Relaxed structures from a DFT study of gaseous NbCl2; name: niobium dichloride

They can include metastable forms and fragments. An ion may have rearranged or come apart. Learned potentials proposed many of the starting structures.

The neutral form of NbCl2 (2 Cl and 1 Nb atoms, quartet), relaxed in ωB97X-D3(BJ):
3
pbc="F F F"
Nb -0.062 -0.197 0.121
Cl 2.154 -0.094 0.719
Cl -2.091 0.291 -0.84

The cation of NbCl2 (2 Cl and 1 Nb atoms, charge +1, triplet), relaxed in ωB97X-D3(BJ):
3
pbc="F F F"
Nb 0.126 -0.536 -0.47
Cl 1.714 0.099 0.906
Cl -1.84 0.437 -0.436

The anion of NbCl2 (2 Cl and 1 Nb atoms, charge -1, triplet), relaxed in ωB97X-D3(BJ):
3
pbc="F F F"
Nb 0 -0.002 -0.001
Cl 2.189 -0.195 0.828
Cl -2.189 0.197 -0.827
